Relaxed structures: Im-3m Na(100) on Fm-3m RbH(100)

1 cell of Na(100) on 1 of RbH(100), with [010] along [011]; the film is strained by +0.8% and +0.8% in the plane and −0.5% along its normal. The learned potential PET-MAD placed the film on the substrate, for up to three pairs of terminations. DFT then relaxed up to 6 Å on each side of the interface, with the rest of the substrate held and the rest of the film rigid, and the same atoms of each slab alone.

The interface (H7Na6Rb7), relaxed in r2SCAN+rVV10:
20
Lattice="4.2148 0 0 0 4.2148 0 0 0 44.8" pbc="T T F"
Rb 4.214 4.213 7.118
H 2.102 2.103 7.192
H 4.213 0.002 10.083
Rb 2.117 2.116 10.098
Rb 0 0 13.078
H 2.107 2.107 13.078
H 0 0 16.058
Rb 2.107 2.107 16.058
Rb 0 0 19.039
H 2.107 2.107 19.039
H 0.018 0.006 21.96
Rb 2.125 2.114 21.974
Rb 0.033 0.018 24.881
H 2.141 2.126 24.898
Na 2.15 2.131 27.384
Na 0.054 0.03 29.51
Na 2.171 2.142 31.751
Na 0.069 0.037 34.03
Na 2.164 2.13 36.1
Na 0.057 0.026 38.179

The strained slab of Im-3m Na(100) alone (Na6), relaxed in r2SCAN+rVV10:
6
Lattice="4.2148 0 0 0 4.2148 0 0 0 24" pbc="T T F"
Na 2.187 2.15 6.571
Na 0.08 0.042 8.694
Na 2.189 2.147 10.849
Na 0.084 0.038 13.034
Na 2.18 2.131 15.104
Na 0.073 0.027 17.183
